Relaxed point defects in HfSnPd (F-43m)

Each is one defect in a periodic cell, named by the atoms that it adds and removes. Nearby atoms may have rearranged, and its site needn't be the most stable one. Unless it was free, the lattice is the bulk crystal's, which may come from another functional.

One Hf vacancy (Hf15Pd16Sn16, charge -1, atomic moments summing to 2.1 μB), loosely relaxed in r2SCAN+rVV10:
47
Lattice="-6.3014 6.3014 -6.3014 6.3014 6.3014 -6.3014 -6.3014 -6.3014 -6.3014" pbc="T T T"
Hf -6.296 3.163 -15.763
Pd -4.72 4.722 -14.177
Pd -1.581 7.876 -14.179
Hf -6.301 0.004 -12.605
Hf -3.138 3.14 -12.599
Sn -6.301 3.153 -12.604
Sn -3.15 6.302 -12.603
Pd -4.732 1.575 -11.03
Pd -1.58 4.727 -11.025
Pd -4.721 7.878 -11.028
Hf -9.464 -0.003 -9.467
Sn -6.301 0.002 -9.453
Hf -3.138 0.006 -9.465
Sn 0.001 0.002 -9.508
Sn -3.139 3.137 -9.467
Hf -0.004 3.143 -9.461
Sn 0 6.303 -9.453
Hf -6.296 -3.155 -9.445
Hf -6.306 3.159 -9.445
Hf -3.161 6.307 -9.44
Hf 3.162 6.299 -9.438
Pd -4.721 -1.574 -7.88
Pd -1.58 1.577 -7.875
Pd -4.689 4.687 -7.921
Pd 1.569 4.728 -7.877
Pd -1.57 7.88 -7.879
Sn -6.301 -3.204 -6.303
Hf -3.162 -3.161 -6.307
Hf -6.301 0 -6.301
Sn -3.151 0.002 -6.301
Hf 0.001 0 -6.302
Sn -6.3 3.204 -6.304
Hf -3.162 3.167 -6.299
Sn 0.001 3.152 -6.303
Hf 3.162 3.167 -6.306
Sn -3.23 6.301 -6.308
Sn 3.231 6.304 -6.305
Pd -4.687 -4.687 -4.691
Pd -1.581 -1.578 -4.726
Pd -4.721 1.576 -4.724
Pd -1.568 4.73 -4.73
Pd 4.69 4.691 -4.692
Sn -3.16 3.165 -3.166
Sn -3.141 -3.139 -3.141
Sn 0 0.002 -3.101
Sn 3.141 3.142 -3.142
Pd -1.611 1.617 -1.618

One Hf vacancy (Hf15Pd16Sn16, charge -3, atomic moments summing to 0.7 μB), loosely relaxed in r2SCAN+rVV10:
47
Lattice="-6.3014 6.3014 -6.3014 6.3014 6.3014 -6.3014 -6.3014 -6.3014 -6.3014" pbc="T T T"
Hf -6.305 3.169 -15.766
Hf -3.17 6.307 -15.769
Pd -7.867 1.572 -14.173
Pd -4.727 4.728 -14.174
Pd -1.579 7.877 -14.178
Hf -6.291 0.003 -12.604
Hf -3.135 3.131 -12.618
Sn -6.301 3.15 -12.601
Sn -3.152 6.301 -12.604
Hf -0.005 6.302 -12.604
Pd -7.867 -1.565 -11.035
Pd -10.958 1.633 -10.973
Pd -4.728 1.575 -11.03
Pd -1.578 4.727 -11.028
Pd 1.572 7.872 -11.029
Pd -1.64 10.958 -10.962
Sn -6.301 0.005 -9.455
Hf -3.136 -0.013 -9.474
Sn 0.002 0.001 -9.542
Sn -3.132 3.132 -9.473
Hf 0.006 3.135 -9.469
Sn -0.001 6.299 -9.451
Hf -6.305 -3.161 -9.438
Hf -6.306 3.171 -9.435
Sn -6.295 6.298 -9.382
Hf -3.167 6.308 -9.436
Hf 3.164 6.314 -9.431
Sn -3.17 9.431 -9.432
Pd -4.728 -1.57 -7.877
Pd -1.581 1.577 -7.877
Pd -4.664 4.676 -7.931
Pd 1.573 4.729 -7.876
Sn -6.3 -3.238 -6.303
Hf -3.17 -3.163 -6.299
Sn -3.154 0.002 -6.304
Hf -0.005 0.002 -6.305
Sn -6.295 3.225 -6.308
Hf -3.168 3.171 -6.298
Sn -0.002 3.155 -6.306
Hf 3.164 3.175 -6.291
Sn -3.22 6.3 -6.307
Sn 3.26 6.302 -6.303
Pd -1.579 -1.571 -4.731
Pd 1.573 1.576 -4.734
Sn -3.169 3.174 -3.175
Sn -3.132 -3.13 -3.134
Pd -1.641 1.643 -1.649

One Sn vacancy (Hf16Pd16Sn15, charge -4), relaxed in r2SCAN+rVV10:
47
Lattice="-6.3014 6.3014 -6.3014 6.3014 6.3014 -6.3014 -6.3014 -6.3014 -6.3014" pbc="T T T"
Sn -6.303 6.295 -15.77
Pd -7.879 1.579 -14.177
Pd -4.723 4.735 -14.182
Pd -1.557 7.844 -14.152
Hf -6.321 0.018 -12.589
Sn -3.168 0.014 -12.593
Sn -6.301 3.162 -12.612
Hf -3.151 3.151 -12.602
Sn -3.133 6.288 -12.592
Hf -9.451 3.15 -12.47
Pd -11.044 1.543 -11.066
Pd -7.881 -1.566 -11.026
Pd -4.751 1.586 -11.019
Pd -1.55 4.714 -11.018
Hf -3.15 0.002 -9.456
Hf -9.453 0.139 -9.456
Hf -6.465 3.15 -9.458
Sn -3.151 3.151 -9.456
Hf 0.164 3.151 -9.457
Hf -3.151 6.297 -9.457
Hf 0.001 9.453 -9.458
Sn -6.301 -0.005 -9.444
Sn 0.001 6.306 -9.443
Pd -4.723 -1.579 -7.873
Pd -1.55 1.589 -7.893
Pd -4.751 4.712 -7.895
Pd 1.558 4.757 -7.851
Hf 3.151 3.15 -6.447
Sn -6.303 -3.162 -6.311
Hf -6.282 -0.017 -6.287
Sn -3.135 0.015 -6.32
Hf 0.019 0.019 -6.324
Sn -6.3 3.138 -6.3
Hf -3.151 3.152 -6.31
Sn -0.001 3.165 -6.3
Sn -3.166 6.287 -6.321
Pd -1.558 -1.544 -4.764
Pd -4.72 1.566 -4.726
Pd 1.579 1.579 -4.741
Pd 4.721 4.723 -4.742
Hf -3.15 -0.14 -3.154
Sn 0.001 0.006 -3.167
Hf 0 3.149 -3.155
Sn -3.15 3.151 -3.151
Sn 3.151 3.152 -3.156
Pd -1.579 1.565 -1.579
Hf -0.018 -0.018 -0.022

One Sn vacancy (Hf16Pd16Sn15, charge -1, atomic moments summing to 2 μB), loosely relaxed in r2SCAN+rVV10:
47
Lattice="-6.3014 6.3014 -6.3014 6.3014 6.3014 -6.3014 -6.3014 -6.3014 -6.3014" pbc="T T T"
Pd -4.721 4.73 -14.186
Sn -9.441 0.004 -12.604
Sn -6.299 3.138 -12.605
Hf -9.451 3.15 -12.552
Hf -3.151 3.151 -12.607
Hf -6.313 6.287 -12.596
Sn -3.158 6.307 -12.611
Pd -4.721 1.574 -11.029
Pd 1.571 1.578 -11.03
Pd -7.873 4.722 -11.028
Pd -1.581 4.727 -11.029
Pd -1.576 11.025 -11.034
Sn -6.3 0.002 -9.469
Hf -3.151 -0.002 -9.456
Hf -9.449 0.06 -9.458
Hf 0.051 3.149 -9.457
Hf -6.352 3.152 -9.457
Sn -3.151 3.151 -9.454
Hf -3.151 6.302 -9.456
Sn 0 6.299 -9.469
Hf 0 9.453 -9.457
Sn 0 0.003 -9.444
Pd -4.726 -1.579 -7.877
Pd -7.868 1.581 -7.883
Pd -1.581 1.572 -7.877
Pd -4.721 4.73 -7.877
Pd 1.568 4.719 -7.883
Pd -1.574 7.878 -7.877
Hf 3.151 3.15 -6.363
Hf -6.29 -6.288 -6.295
Sn -6.304 -3.137 -6.304
Hf -6.315 0.011 -6.318
Sn -3.161 -0.004 -6.302
Sn -0.001 3.136 -6.308
Sn -6.3 3.166 -6.308
Hf -3.15 3.151 -6.307
Hf 0.015 6.289 -6.319
Sn 3.158 6.298 -6.31
Pd -4.727 1.573 -4.73
Pd 1.576 1.577 -4.733
Pd -1.574 4.728 -4.729
Hf -3.153 -0.058 -3.156
Sn -3.151 3.151 -3.158
Hf 0.001 3.15 -3.156
Sn 3.151 3.151 -3.155
Sn 0 -0.001 -3.143
Pd -1.579 1.573 -1.583

One interstitial Hf atom (Hf17Pd16Sn16, charge +2, atomic moments summing to 1.6 μB), relaxed in r2SCAN+rVV10:
49
Lattice="-6.3014 6.3014 -6.3014 6.3014 6.3014 -6.3014 -6.3014 -6.3014 -6.3014" pbc="T T T"
Sn -6.25 6.247 -15.71
Pd -7.876 1.576 -14.177
Pd -4.748 4.745 -14.198
Hf -3.235 3.226 -12.683
Hf -6.314 0.008 -12.594
Hf -9.438 3.141 -12.6
Sn -6.316 3.152 -12.604
Sn -3.152 6.309 -12.603
Hf -0.006 6.322 -12.597
Hf -3.144 9.43 -12.602
Pd -11.039 1.557 -11.044
Pd -4.721 1.576 -11.025
Hf -1.581 1.59 -11.014
Pd -1.571 4.718 -11.029
Pd -1.562 11.034 -11.043
Hf -9.438 0.001 -9.461
Sn -9.444 3.144 -9.458
Hf -6.326 3.134 -9.469
Sn -6.296 6.295 -9.476
Hf -3.13 6.329 -9.469
Sn -3.148 9.448 -9.453
Hf -0.006 9.434 -9.454
Hf -3.236 -0.081 -9.375
Sn -6.316 -0.003 -9.45
Sn -3.207 3.205 -9.396
Hf 0.09 3.23 -9.37
Sn 0.003 6.311 -9.448
Pd -4.748 -1.595 -7.857
Pd -7.878 1.571 -7.881
Pd -1.572 1.572 -7.884
Pd -4.717 4.716 -7.886
Pd 1.602 4.747 -7.854
Sn -6.249 -3.108 -6.355
Hf -6.212 6.212 -6.39
Sn -3.154 -0.001 -6.292
Hf -0.006 0.004 -6.281
Sn -6.297 3.127 -6.307
Hf -3.13 3.133 -6.273
Sn 0.002 3.153 -6.291
Sn -3.129 6.293 -6.309
Sn 3.106 6.254 -6.348
Pd -1.578 -1.578 -4.73
Pd -4.726 1.577 -4.725
Pd 1.576 1.576 -4.726
Pd -1.574 4.726 -4.725
Hf -3.145 0.001 -3.171
Sn -3.148 3.149 -3.154
Hf -0.006 3.147 -3.168
Pd -1.561 1.558 -1.568

One interstitial Hf atom (Hf17Pd16Sn16, charge +3, atomic moments summing to 0.8 μB), loosely relaxed in r2SCAN+rVV10:
49
Lattice="-6.3014 6.3014 -6.3014 6.3014 6.3014 -6.3014 -6.3014 -6.3014 -6.3014" pbc="T T T"
Sn -6.248 6.241 -15.706
Pd -7.875 1.575 -14.175
Pd -1.573 1.573 -14.161
Pd -4.738 4.741 -14.193
Hf -3.238 3.241 -12.703
Hf -6.311 0.006 -12.596
Hf -9.428 3.132 -12.586
Sn -6.312 3.154 -12.605
Sn -3.156 6.324 -12.61
Hf -0.016 6.33 -12.59
Hf -3.146 9.436 -12.603
Pd -7.875 -1.572 -11.028
Pd -1.574 -1.56 -11.028
Pd -4.695 1.575 -11.027
Hf -1.553 1.598 -11.003
Pd -7.876 4.723 -11.028
Pd -1.589 4.707 -11.044
Pd 1.576 7.874 -11.025
Hf -9.427 0.017 -9.469
Sn -9.445 3.148 -9.456
Hf -6.325 3.134 -9.47
Sn -6.296 6.298 -9.471
Hf -3.128 6.33 -9.469
Sn 0.001 6.303 -9.451
Hf -0.013 9.423 -9.46
Hf -3.238 -0.101 -9.361
Sn -6.313 -0.002 -9.448
Sn -3.203 3.201 -9.4
Hf 0.087 3.235 -9.366
Sn -3.151 9.435 -9.448
Pd -4.74 -1.591 -7.861
Pd -7.877 1.578 -7.88
Pd -1.589 1.557 -7.894
Pd -4.712 4.71 -7.891
Pd 1.604 4.751 -7.852
Sn -6.248 -3.105 -6.36
Hf -6.218 6.202 -6.399
Sn -3.157 -0.008 -6.279
Hf -0.014 0.012 -6.273
Sn -6.296 3.131 -6.303
Hf -3.128 3.133 -6.271
Sn 0.001 3.151 -6.298
Sn -3.127 6.289 -6.313
Sn 3.108 6.255 -6.346
Pd -4.746 -4.747 -4.746
Pd 1.576 1.576 -4.727
Hf -3.145 -0.002 -3.167
Hf -0.014 3.142 -3.179
Sn -3.15 3.154 -3.167

Hf in place of one Pd atom (Hf17Pd15Sn16, charge +4), relaxed in r2SCAN+rVV10:
48
Lattice="-6.3014 6.3014 -6.3014 6.3014 6.3014 -6.3014 -6.3014 -6.3014 -6.3014" pbc="T T T"
Sn -6.282 6.277 -15.739
Hf -3.04 6.153 -15.612
Pd -4.734 4.68 -14.141
Hf -6.288 0.002 -12.603
Sn -3.149 0.019 -12.586
Sn -6.301 3.13 -12.585
Hf -3.161 3.147 -12.605
Hf -6.316 6.283 -12.584
Sn -3.173 6.313 -12.598
Hf -3.132 9.468 -12.585
Pd -4.726 1.576 -11.025
Pd -1.593 4.748 -11.041
Pd -1.594 11 -11.024
Sn -6.302 0.02 -9.474
Hf -3.16 -0.001 -9.458
Sn -3.148 3.129 -9.476
Hf -6.292 3.15 -9.455
Sn -6.28 6.312 -9.464
Hf -3.134 6.282 -9.478
Sn 0.024 6.308 -9.469
Sn 3.13 9.442 -9.468
Sn 3.136 3.168 -9.438
Hf -0.019 9.43 -9.437
Hf -0.111 3.296 -9.309
Pd -4.733 -1.535 -7.925
Pd -7.856 1.581 -7.855
Pd -1.593 1.566 -7.858
Pd -4.718 4.681 -7.925
Pd -1.556 7.865 -7.905
Pd 1.586 4.766 -7.84
Hf -3.039 -3.006 -6.453
Hf -6.41 6.152 -6.453
Sn -6.282 -3.133 -6.33
Hf -6.315 0.022 -6.322
Sn -3.172 0.008 -6.292
Sn -6.279 3.14 -6.293
Hf -3.134 3.127 -6.323
Sn 0.025 3.136 -6.297
Sn -3.17 6.277 -6.329
Hf -4.727 -4.726 -4.73
Pd -1.554 -1.551 -4.723
Pd -4.726 1.578 -4.725
Pd 1.575 1.576 -4.724
Pd -1.556 4.7 -4.74
Sn 3.129 3.137 -3.163
Hf -0.019 3.168 -3.175
Hf -3.131 0.021 -3.136
Pd -1.595 1.582 -1.605

Hf in place of one Pd atom (Hf17Pd15Sn16, charge -1, atomic moments summing to 0.8 μB), loosely relaxed in r2SCAN+rVV10:
48
Lattice="-6.3014 6.3014 -6.3014 6.3014 6.3014 -6.3014 -6.3014 -6.3014 -6.3014" pbc="T T T"
Hf -6.309 3.151 -15.753
Hf -3.073 6.2 -15.661
Sn -6.313 6.281 -15.739
Pd -1.56 7.885 -14.151
Pd -4.741 4.677 -14.136
Hf -9.365 3.234 -12.695
Sn -3.155 0.02 -12.586
Sn -6.301 3.13 -12.585
Hf -3.152 3.153 -12.61
Sn -3.168 6.31 -12.588
Hf -10.967 1.542 -11.004
Pd -4.728 1.578 -11.028
Pd -1.593 4.749 -11.037
Pd -1.596 10.999 -11.025
Hf -6.317 -3.139 -9.456
Sn -6.305 0.02 -9.475
Hf -3.157 -0.004 -9.453
Sn -3.151 3.131 -9.475
Hf -6.304 3.155 -9.454
Sn -6.286 6.315 -9.466
Hf -3.142 6.29 -9.465
Sn 0.016 6.31 -9.471
Sn 3.135 9.435 -9.463
Hf -0.071 3.212 -9.388
Sn 3.164 3.199 -9.416
Pd -4.737 -1.532 -7.927
Pd -1.594 1.566 -7.856
Pd -4.723 4.676 -7.93
Pd -1.553 7.871 -7.92
Pd 1.579 4.772 -7.835
Hf 6.228 6.227 -6.372
Sn -3.133 6.258 -6.358
Sn -6.301 -3.139 -6.319
Hf -6.314 0 -6.316
Sn -3.168 0.015 -6.295
Hf -0.006 -0.005 -6.306
Sn -6.289 3.138 -6.294
Hf -3.144 3.141 -6.319
Sn 0.013 3.138 -6.296
Hf 3.157 3.162 -6.299
Hf 0 6.3 -6.31
Pd -1.554 -1.54 -4.727
Pd -4.725 1.578 -4.73
Pd 1.575 1.582 -4.726
Pd -1.558 4.692 -4.741
Sn 3.134 3.142 -3.168
Hf -3.142 0.006 -3.145
Pd -1.595 1.579 -1.606

Hf in place of one Pd atom (Hf17Pd15Sn16, charge -3, atomic moments summing to 0.8 μB), loosely relaxed in r2SCAN+rVV10:
48
Lattice="-6.3014 6.3014 -6.3014 6.3014 6.3014 -6.3014 -6.3014 -6.3014 -6.3014" pbc="T T T"
Sn -6.327 6.249 -15.722
Hf -3.136 6.268 -15.726
Pd -4.728 4.678 -14.138
Sn -3.143 0.015 -12.591
Sn -6.303 3.133 -12.592
Hf -3.129 3.144 -12.608
Hf -6.293 6.295 -12.613
Sn -3.158 6.31 -12.597
Pd -4.727 1.573 -11.029
Hf 1.53 1.614 -10.991
Pd -7.848 4.753 -11.03
Pd -1.599 4.758 -11.041
Pd -4.728 7.873 -11.028
Pd -1.604 10.986 -11.034
Sn -6.303 0.012 -9.472
Hf -3.128 -0.003 -9.46
Hf -6.313 3.148 -9.457
Sn -3.142 3.135 -9.471
Sn -6.29 6.305 -9.466
Sn 0.011 6.312 -9.462
Sn -3.159 9.44 -9.465
Hf 0.004 9.453 -9.454
Sn -9.417 3.174 -9.432
Hf -0.023 3.207 -9.398
Hf -3.149 6.294 -9.448
Pd -4.728 -1.533 -7.927
Pd -7.848 1.575 -7.853
Pd -4.713 4.682 -7.924
Pd -1.548 7.872 -7.911
Pd -1.599 1.565 -7.848
Pd 1.594 4.768 -7.838
Sn -6.327 -3.116 -6.357
Hf -3.136 -3.121 -6.337
Hf -6.293 -0.007 -6.311
Sn -3.158 0.009 -6.296
Sn -6.29 3.138 -6.3
Sn 0.012 3.143 -6.292
Hf 3.145 3.145 -6.316
Hf -3.15 3.157 -6.311
Hf -6.312 6.262 -6.344
Sn -3.137 6.287 -6.318
Hf -0.017 6.298 -6.307
Pd -4.728 1.574 -4.73
Pd -1.548 4.694 -4.734
Hf -3.156 -0.012 -3.158
Sn -3.16 3.141 -3.165
Hf 0.004 3.151 -3.152
Pd -1.605 1.572 -1.619

Hf in place of one Sn atom (Hf17Pd16Sn15, charge +3, atomic moments summing to 0.7 μB), relaxed in r2SCAN+rVV10:
48
Lattice="-6.3014 6.3014 -6.3014 6.3014 6.3014 -6.3014 -6.3014 -6.3014 -6.3014" pbc="T T T"
Pd -7.865 4.734 -17.324
Hf -3.161 6.21 -15.758
Pd -4.748 4.715 -14.165
Sn -9.441 0.016 -12.59
Sn -6.32 3.13 -12.591
Hf -3.148 3.148 -12.601
Sn 0.001 3.161 -12.598
Sn -3.162 6.319 -12.623
Hf -0.013 6.299 -12.606
Pd -4.709 1.557 -11.049
Pd -7.938 4.656 -10.964
Pd -1.587 4.739 -11.044
Pd 1.553 7.887 -11.048
Sn -6.32 0.016 -9.477
Hf -3.147 0.006 -9.459
Hf -9.427 3.147 -9.462
Hf -6.16 3.151 -9.456
Sn -3.139 3.152 -9.454
Hf -0.085 3.152 -9.455
Hf -3.148 6.297 -9.452
Sn 0.002 6.293 -9.464
Hf 3.141 6.39 -9.454
Hf -0.001 9.452 -9.455
Sn 3.144 9.452 -9.456
Sn 0.002 0.01 -9.447
Pd -7.938 1.645 -7.952
Pd 1.646 4.654 -7.953
Pd -7.866 -4.718 -7.872
Pd -4.748 -1.558 -7.892
Pd -1.585 1.564 -7.867
Pd -4.709 4.744 -7.862
Pd -1.564 7.868 -7.889
Hf -3.16 -3.151 -6.398
Hf -6.298 -6.297 -6.301
Sn -3.162 -0.015 -6.289
Hf -0.012 0.002 -6.308
Sn 0.003 3.144 -6.313
Sn -6.32 3.17 -6.32
Hf -3.147 3.155 -6.309
Hf 0.006 6.294 -6.313
Sn 3.159 6.285 -6.322
Hf 3.141 3.153 -6.218
Pd -4.658 -4.657 -4.664
Pd 1.553 1.559 -4.72
Pd -1.563 4.718 -4.738
Hf -0.001 3.152 -3.155
Sn 3.144 3.151 -3.156
Sn -0.019 -0.014 -3.135

Pd in place of one Sn atom (Hf16Pd17Sn15, charge +1, atomic moments summing to 0.7 μB), loosely relaxed in r2SCAN+rVV10:
48
Lattice="-6.3014 6.3014 -6.3014 6.3014 6.3014 -6.3014 -6.3014 -6.3014 -6.3014" pbc="T T T"
Hf -3.158 6.366 -15.759
Pd -4.727 4.727 -14.181
Hf -3.146 9.454 -12.653
Sn -6.297 3.128 -12.612
Hf -3.151 3.151 -12.607
Sn -3.166 6.304 -12.609
Hf -0.008 6.306 -12.609
Pd 1.526 1.556 -11.053
Pd -4.724 1.573 -11.029
Pd -7.838 4.744 -11.048
Pd -1.577 4.728 -11.031
Pd -4.726 7.875 -11.032
Sn -6.299 -0.004 -9.479
Hf -3.15 -0.001 -9.454
Pd -9.453 3.135 -9.476
Hf 0.021 3.143 -9.462
Sn -3.151 3.15 -9.454
Hf -3.152 6.302 -9.455
Sn -0.003 6.307 -9.479
Hf -0.002 9.455 -9.457
Sn -0.01 -0.009 -9.439
Hf -6.325 3.159 -9.45
Pd -4.73 -1.571 -7.881
Pd -7.838 1.562 -7.865
Pd -1.576 1.571 -7.873
Pd -4.723 4.73 -7.874
Pd 1.539 4.738 -7.87
Pd -1.573 7.873 -7.88
Sn -6.312 -3.131 -6.315
Sn -3.169 -0.001 -6.303
Hf -0.005 -0.003 -6.302
Sn -0.003 3.129 -6.3
Sn -6.296 3.17 -6.299
Hf -3.151 3.152 -6.304
Sn -3.135 6.302 -6.305
Hf 0.01 6.296 -6.31
Sn 3.161 6.299 -6.309
Hf -3.158 -3.15 -6.244
Pd -4.728 1.578 -4.732
Pd -1.574 4.726 -4.731
Pd 4.723 4.726 -4.731
Hf -3.146 -0.043 -3.155
Hf -0.001 3.15 -3.153
Sn 3.149 3.15 -3.154
Sn -3.151 3.151 -3.155
Sn 0.007 0.008 -3.137
Pd -1.577 1.574 -1.579
Hf -0.001 0 -0.004

Sn in place of one Hf atom (Hf15Pd16Sn17, charge +1, atomic moments summing to 0.7 μB), loosely relaxed in r2SCAN+rVV10:
48
Lattice="-6.3014 6.3014 -6.3014 6.3014 6.3014 -6.3014 -6.3014 -6.3014 -6.3014" pbc="T T T"
Hf -3.155 6.295 -15.751
Sn -6.295 6.298 -15.722
Pd -4.718 4.711 -14.178
Sn -6.302 3.142 -12.605
Hf -3.154 3.148 -12.608
Sn -3.154 6.297 -12.607
Hf -0.006 6.299 -12.607
Pd -11.026 1.571 -11.031
Pd -4.725 1.574 -11.029
Pd -1.586 4.722 -11.023
Pd -1.574 11.019 -11.026
Sn -6.301 -0.002 -9.462
Hf -3.153 -0.005 -9.455
Sn -9.462 3.138 -9.465
Hf -6.311 3.144 -9.46
Sn -3.16 3.151 -9.452
Hf -0.006 3.152 -9.452
Sn -6.294 6.291 -9.496
Hf -3.151 6.306 -9.461
Sn 0 6.296 -9.453
Sn -3.143 9.454 -9.464
Hf 0.003 9.441 -9.443
Pd -4.718 -1.574 -7.893
Pd -7.89 1.572 -7.89
Pd -1.586 1.581 -7.882
Pd -4.721 4.723 -7.88
Pd 1.577 4.717 -7.886
Pd -1.578 7.874 -7.88
Sn -6.295 -3.118 -6.305
Hf -3.155 -3.148 -6.309
Sn -3.154 -0.003 -6.307
Hf -0.006 -0.003 -6.304
Sn -6.294 3.107 -6.312
Hf -3.151 3.143 -6.297
Hf 3.146 3.148 -6.303
Sn 0 3.151 -6.307
Sn -3.119 6.295 -6.308
Hf 0.001 6.298 -6.306
Sn 3.128 6.294 -6.309
Sn 6.291 6.3 -6.303
Pd -1.589 -1.588 -4.73
Pd -4.721 1.571 -4.719
Pd 1.581 1.583 -4.732
Pd -1.578 4.724 -4.729
Hf -3.155 0 -3.154
Hf 0.003 3.16 -3.163
Sn -3.143 3.14 -3.149
Pd -1.574 1.578 -1.583

Sn in place of one Hf atom (Hf15Pd16Sn17, charge +3, atomic moments summing to 0.7 μB), relaxed in r2SCAN+rVV10:
48
Lattice="-6.3014 6.3014 -6.3014 6.3014 6.3014 -6.3014 -6.3014 -6.3014 -6.3014" pbc="T T T"
Hf -6.296 3.141 -15.739
Sn -6.298 6.294 -15.72
Hf -3.155 6.296 -15.744
Pd -4.717 4.71 -14.179
Pd -1.59 7.874 -14.189
Sn -0.008 0.005 -12.596
Sn -6.3 3.141 -12.606
Hf -3.152 3.151 -12.605
Sn -3.153 6.293 -12.607
Hf -0.006 6.3 -12.603
Pd -11.028 1.562 -11.041
Pd -4.724 1.575 -11.028
Pd -1.587 4.72 -11.019
Pd 1.58 7.873 -11.02
Pd -1.566 11.028 -11.039
Hf -6.296 -3.136 -9.463
Sn -6.3 -0.002 -9.462
Hf -3.152 -0.002 -9.452
Sn -9.463 3.135 -9.469
Hf -6.319 3.144 -9.46
Sn -3.161 3.151 -9.453
Sn -6.291 6.287 -9.508
Hf -3.15 6.315 -9.46
Sn -0.002 6.295 -9.453
Hf 3.142 6.296 -9.457
Sn -3.142 9.455 -9.469
Hf -0.003 3.155 -9.448
Pd -4.717 -1.575 -7.894
Pd -1.587 1.585 -7.883
Pd -4.731 4.733 -7.871
Pd 1.575 4.716 -7.887
Pd -1.58 7.877 -7.88
Sn -6.298 -3.118 -6.31
Hf -3.155 -3.141 -6.308
Sn -3.154 -0.003 -6.311
Hf -0.006 0 -6.304
Sn -6.291 3.097 -6.317
Hf -3.15 3.144 -6.288
Hf 3.142 3.147 -6.307
Sn -0.002 3.151 -6.308
Sn -3.111 6.288 -6.316
Hf 0 6.3 -6.303
Sn 3.12 6.292 -6.312
Pd -1.591 -1.586 -4.729
Pd 1.581 1.584 -4.731
Pd -1.579 4.724 -4.725
Sn -3.141 3.134 -3.148
Pd -1.566 1.563 -1.575

Sn in place of one Pd atom (Hf16Pd15Sn17, charge +4), loosely relaxed in r2SCAN+rVV10:
48
Lattice="-6.3014 6.3014 -6.3014 6.3014 6.3014 -6.3014 -6.3014 -6.3014 -6.3014" pbc="T T T"
Pd -4.725 4.724 -14.18
Hf -9.337 3.263 -12.72
Hf -6.272 0.007 -12.599
Sn -6.285 3.149 -12.607
Hf -3.178 3.141 -12.598
Hf -6.296 6.304 -12.576
Sn -3.151 6.301 -12.589
Hf -3.153 9.446 -12.577
Sn -11.026 1.572 -11.035
Pd -4.726 1.576 -11.028
Pd -1.568 4.723 -11.031
Pd -1.574 11.026 -11.03
Sn -6.286 -0.001 -9.456
Hf -3.177 0.008 -9.464
Hf -6.273 3.141 -9.465
Sn -3.163 3.149 -9.455
Sn -6.3 6.301 -9.472
Hf -3.152 6.302 -9.486
Sn 0.002 6.316 -9.456
Hf 0.002 9.422 -9.459
Sn -0.091 -0.09 -9.37
Sn -9.357 3.237 -9.37
Hf -9.339 -0.114 -9.344
Hf -0.108 3.257 -9.347
Pd -4.724 -1.572 -7.881
Pd -7.879 1.574 -7.88
Pd -1.568 1.573 -7.879
Pd -4.728 4.72 -7.883
Pd 1.576 4.724 -7.88
Pd -1.578 7.874 -7.88
Sn -6.393 -3.065 -6.395
Sn -3.059 6.212 -6.394
Hf -6.298 0.029 -6.301
Sn -3.151 0.017 -6.303
Sn -6.3 3.133 -6.304
Hf -3.152 3.118 -6.302
Sn 0.002 3.149 -6.288
Sn 3.135 6.301 -6.305
Pd -1.576 -1.576 -4.73
Pd -4.727 1.576 -4.726
Pd 1.576 1.576 -4.725
Pd -1.579 4.727 -4.731
Hf -3.152 0.027 -3.159
Sn -3.151 3.135 -3.155
Hf 0.002 3.148 -3.184
Sn 3.15 3.15 -3.17
Pd -1.574 1.574 -1.58
Hf -0.116 -0.117 -0.12

Sn in place of one Pd atom (Hf16Pd15Sn17, charge +3, atomic moments summing to 0.7 μB), loosely relaxed in r2SCAN+rVV10:
48
Lattice="-6.3014 6.3014 -6.3014 6.3014 6.3014 -6.3014 -6.3014 -6.3014 -6.3014" pbc="T T T"
Sn -6.385 6.211 -15.668
Pd -4.726 4.725 -14.177
Hf -6.271 0.006 -12.599
Hf -3.178 3.141 -12.599
Sn -6.29 3.153 -12.608
Sn -3.152 6.299 -12.589
Hf -3.15 9.449 -12.579
Sn -11.027 1.567 -11.041
Pd -4.726 1.575 -11.029
Pd -1.571 4.724 -11.029
Pd -4.725 7.876 -11.026
Pd -1.573 11.026 -11.028
Sn -6.291 -0.003 -9.453
Hf -3.177 0.007 -9.464
Hf -6.274 3.142 -9.463
Sn -3.158 3.152 -9.453
Sn -6.299 6.298 -9.472
Hf -3.15 6.3 -9.483
Sn 0.004 6.315 -9.453
Hf 0.001 9.425 -9.456
Hf -9.343 -0.115 -9.344
Hf -0.101 3.257 -9.348
Pd -4.725 -1.572 -7.883
Pd -7.881 1.575 -7.88
Pd -1.57 1.575 -7.88
Pd -4.726 4.72 -7.883
Pd 1.578 4.725 -7.878
Pd -1.576 7.873 -7.88
Sn -6.386 -3.061 -6.397
Hf -3.041 -3.039 -6.42
Hf -6.415 6.182 -6.425
Sn -3.064 6.208 -6.397
Hf -6.3 0.027 -6.303
Sn -3.152 0.017 -6.306
Hf 0.002 0.001 -6.277
Sn -6.3 3.133 -6.306
Hf -3.151 3.122 -6.304
Sn 0.004 3.151 -6.289
Sn 3.14 6.298 -6.308
Pd -1.579 -1.577 -4.728
Pd -4.727 1.578 -4.726
Pd -1.576 4.724 -4.731
Hf -3.151 0.025 -3.157
Sn -3.152 3.136 -3.153
Hf 0.002 3.149 -3.181
Sn 3.15 3.151 -3.168
Sn -3.066 -3.063 -3.066
Pd -1.574 1.576 -1.582
